Relaxed point defects in MgHgSn2As4 (I-4)

Each is one defect in a periodic cell, named by the atoms that it adds and removes. Nearby atoms may have rearranged, and its site needn't be the most stable one. Unless it was free, the lattice is the bulk crystal's, which may come from another functional.

Cd in place of one Sn atom (As24CdHg6Mg6Sn11, charge -2), relaxed in r2SCAN+rVV10:
48
Lattice="3.0477 -9.1431 -5.9605 3.0477 9.1431 -5.9605 9.1431 -3.0477 5.9605" pbc="T T T"
Mg 6.078 -0.006 -11.869
Hg 5.983 -3.011 -8.931
As 7.618 -4.53 -7.442
As 4.514 -1.51 -7.404
As 10.625 -1.513 -7.444
As 7.682 1.495 -7.406
As 4.577 4.563 -7.438
Sn 6.098 -6.061 -5.969
Cd 6.096 -0.009 -5.961
Mg 9.143 3.014 -5.962
Mg 9.118 -3.034 -5.933
Sn 12.175 -0.024 -5.95
Mg 3.079 3.049 -5.92
As 7.636 -7.651 -4.56
As 4.596 -4.51 -4.505
As 10.668 -4.545 -4.534
As 7.591 -1.586 -4.509
As 13.691 -1.541 -4.456
As 10.669 1.518 -4.465
As 4.602 1.576 -4.521
As 7.589 4.52 -4.501
As 4.593 7.637 -4.47
Sn 6.099 -9.078 -2.982
Hg 3.169 -6.126 -2.964
Hg 9.121 -6.076 -3.012
Sn 12.197 -3.107 -2.961
Sn 6.157 -3.047 -2.972
Hg 9.134 -0.134 -3.012
Hg 3.08 0.11 -3.011
Sn 6.024 3.048 -2.981
Sn 12.201 3.03 -2.967
Hg 9.115 6.079 -2.995
As 10.654 -7.637 -1.471
As 4.592 -1.539 -1.495
As 7.613 1.536 -1.533
As 10.693 4.558 -1.461
As 7.611 -4.584 -1.419
As 10.738 -1.545 -1.439
As 1.473 1.538 -1.43
Mg 6.129 -0.008 -0.057
Mg 12.18 -6.092 -0.04
Sn 9.181 -3.057 0.012
Sn 3.052 -3.034 0
Sn 9.116 3.032 -0.02
As 10.628 1.479 1.435
As 10.681 -4.598 1.501
As 7.631 -1.515 1.46
Sn 9.129 -0.003 2.992

Cd in place of one Sn atom (As24CdHg6Mg6Sn11), relaxed in r2SCAN+rVV10:
48
Lattice="3.0477 -9.1431 -5.9605 3.0477 9.1431 -5.9605 9.1431 -3.0477 5.9605" pbc="T T T"
Hg 6.21 -3.125 -8.868
Sn 9.128 -0.007 -8.936
Hg 6.078 3.056 -8.858
As 4.546 -1.564 -7.473
As 10.649 -1.539 -7.437
As 7.64 1.5 -7.393
As 4.521 4.616 -7.395
As 7.701 -4.606 -7.309
Sn 6.024 -0.002 -5.99
Mg 3.056 9.123 -5.959
Sn 6.083 -6.059 -5.935
Mg 9.142 -3.013 -5.908
As 7.585 -7.648 -4.486
As 4.524 -4.553 -4.458
As 10.706 -4.574 -4.526
As 7.574 -1.492 -4.483
As 13.731 -1.524 -4.498
As 4.596 1.55 -4.512
As 10.656 1.527 -4.51
As 7.583 4.545 -4.503
As 4.585 7.6 -4.482
Hg 3.052 0.068 -3.07
Hg 9.111 6.052 -3.051
Hg 9.158 -6.099 -3.025
Sn 12.214 -3.066 -3.037
Sn 6.07 -3.026 -3
Cd 6.094 3.048 -3.004
Hg 9.076 0.075 -2.944
As 10.692 -7.637 -1.491
As 7.597 -4.567 -1.515
As 4.574 -1.479 -1.498
As 10.689 -1.538 -1.527
As 10.688 4.556 -1.474
As 1.519 1.524 -1.446
As 7.558 1.527 -1.381
Sn 9.146 -3.052 -0.05
Sn 9.142 -9.152 -0.028
Mg 12.177 -6.106 -0.01
Mg 6.085 -6.04 -0.001
Sn 3.107 -3.038 -0.016
Mg 12.194 -0.053 -0.018
Mg 6.102 -0.035 0.048
Sn 9.176 2.995 -0.011
As 10.65 -4.588 1.454
As 7.673 -1.54 1.492
As 10.732 1.499 1.493
Sn 9.131 -6.097 2.946
Sn 9.187 -0.003 2.97

Cd in place of one Sn atom (As24CdHg6Mg6Sn11, charge +2), relaxed in r2SCAN+rVV10:
48
Lattice="3.0477 -9.1431 -5.9605 3.0477 9.1431 -5.9605 9.1431 -3.0477 5.9605" pbc="T T T"
Mg 6.107 -0.019 -11.892
Hg 6.059 -3.048 -8.895
Hg 6.103 3.035 -8.891
As 7.632 -4.523 -7.384
As 4.558 -1.517 -7.369
As 10.632 -1.531 -7.406
As 7.721 1.557 -7.429
As 4.548 4.592 -7.439
Sn 6.128 -6.108 -5.954
Cd 6.096 0.068 -6.022
Mg 9.116 -3.004 -5.882
Sn 12.189 -0.03 -5.944
Mg 3.053 3.074 -5.937
As 7.665 -7.65 -4.504
As 10.649 -4.579 -4.484
As 4.561 1.544 -4.471
As 10.675 1.533 -4.477
As 7.606 4.587 -4.481
As 4.607 -4.581 -4.446
As 13.727 -1.556 -4.445
As 7.619 -1.431 -4.437
As 4.578 7.635 -4.444
Sn 6.12 -9.121 -2.984
Sn 12.21 -3.132 -2.984
Sn 6.145 -3.013 -3.012
Sn 6.045 3.079 -3.016
Hg 9.146 -6.113 -2.95
Hg 9.197 -0.006 -2.924
Hg 3.061 0.051 -2.937
As 7.634 -4.55 -1.46
As 10.762 -1.555 -1.457
As 4.596 -1.53 -1.478
As 1.486 1.556 -1.452
As 7.578 1.564 -1.501
As 10.701 4.586 -1.473
As 10.683 -7.656 -1.448
Mg 6.109 -6.056 0.004
Mg 12.195 -6.134 -0.014
Sn 3.037 -3.033 -0.003
Sn 9.182 -3.037 -0.006
Mg 6.129 -0.02 -0.032
Sn 9.128 3.067 -0.044
As 10.718 -4.565 1.482
As 7.638 -1.519 1.464
As 10.645 1.549 1.468
Sn 9.149 -6.067 2.946
Hg 6.097 -3.03 2.985
Sn 9.142 0.007 2.952

Cd in place of one Sn atom (As24CdHg6Mg6Sn11, charge -1, atomic moments summing to 0.6 μB), relaxed in r2SCAN+rVV10:
48
Lattice="3.0477 -9.1431 -5.9605 3.0477 9.1431 -5.9605 9.1431 -3.0477 5.9605" pbc="T T T"
Hg 6.208 -3.117 -8.869
Sn 9.131 -0.004 -8.929
Hg 6.06 3.051 -8.861
As 4.554 -1.558 -7.465
As 10.652 -1.538 -7.441
As 7.641 1.503 -7.398
As 4.522 4.617 -7.388
As 7.692 -4.612 -7.326
Sn 6.03 0.003 -5.972
Mg 3.057 9.128 -5.96
Sn 6.08 -6.053 -5.935
Mg 9.125 -3.02 -5.924
As 7.585 -7.66 -4.505
As 4.528 -4.553 -4.452
As 10.712 -4.562 -4.537
As 7.576 -1.511 -4.487
As 13.718 -1.537 -4.498
As 10.657 1.536 -4.502
As 4.607 1.576 -4.528
As 7.583 4.529 -4.528
As 4.589 7.617 -4.488
Hg 9.158 -6.1 -3.05
Hg 3.062 0.075 -3.097
Hg 9.101 6.033 -3.059
Sn 12.206 -3.07 -3.01
Sn 6.069 -3.025 -2.982
Cd 6.103 3.049 -2.984
Sn 12.177 3.047 -2.992
Hg 9.071 0.056 -2.943
As 10.685 -7.635 -1.488
As 7.61 -4.567 -1.52
As 4.572 -1.471 -1.502
As 10.68 -1.542 -1.52
As 1.524 1.523 -1.452
As 10.682 4.56 -1.47
As 7.577 1.539 -1.393
Sn 9.134 -9.149 -0.015
Mg 12.181 -6.105 -0.006
Mg 6.098 -6.042 -0.007
Sn 9.142 -3.053 -0.031
Sn 3.109 -3.031 -0.006
Mg 12.185 -0.055 -0.015
Mg 6.125 -0.029 0.03
Sn 9.184 2.988 0
As 10.645 -4.6 1.454
As 7.664 -1.532 1.495
As 10.727 1.488 1.5
Sn 9.179 -0.007 2.985

Cd in place of one Sn atom (As24CdHg6Mg6Sn11, charge +1, atomic moments summing to 0.6 μB), relaxed in r2SCAN+rVV10:
48
Lattice="3.0477 -9.1431 -5.9605 3.0477 9.1431 -5.9605 9.1431 -3.0477 5.9605" pbc="T T T"
Mg 6.087 -0.022 -11.878
Hg 6.036 -3.025 -8.92
Hg 6.155 3.03 -8.896
As 7.618 -4.551 -7.438
As 4.491 -1.541 -7.403
As 10.626 -1.534 -7.438
As 7.711 1.505 -7.425
As 4.557 4.556 -7.425
Cd 6.089 -0.013 -6.064
Sn 6.109 -6.097 -5.977
Mg 9.094 -3.02 -5.95
Sn 12.182 -0.041 -5.966
Mg 9.143 3.036 -5.956
Sn 6.089 6.086 -5.957
Mg 3.068 3.031 -5.929
As 7.657 -7.641 -4.54
As 4.595 -4.566 -4.479
As 10.631 -4.572 -4.531
As 7.608 -1.489 -4.462
As 4.591 1.495 -4.489
As 10.676 1.505 -4.476
As 7.606 4.548 -4.481
As 4.585 7.627 -4.462
As 13.713 -1.544 -4.45
Sn 6.126 -9.11 -3.014
Hg 9.134 -6.091 -2.981
Sn 12.186 -3.125 -3.016
Sn 6.139 -3.034 -3.006
Hg 9.179 -0.065 -2.961
Sn 6.051 3.035 -3.019
Hg 9.152 6.07 -2.969
Hg 3.062 0.069 -2.943
As 10.661 -7.662 -1.476
As 4.584 -1.553 -1.476
As 7.594 1.526 -1.507
As 10.706 4.55 -1.456
As 7.609 -4.58 -1.447
As 10.747 -1.578 -1.444
As 1.464 1.539 -1.444
Mg 12.155 -6.138 -0.021
Sn 9.168 -3.069 0.001
Mg 6.121 -0.032 -0.04
Sn 9.119 3.036 -0.04
As 10.7 -4.585 1.502
As 7.623 -1.539 1.46
As 10.643 1.516 1.459
Sn 9.13 -0.011 2.95
Sn 9.153 -6.107 2.961
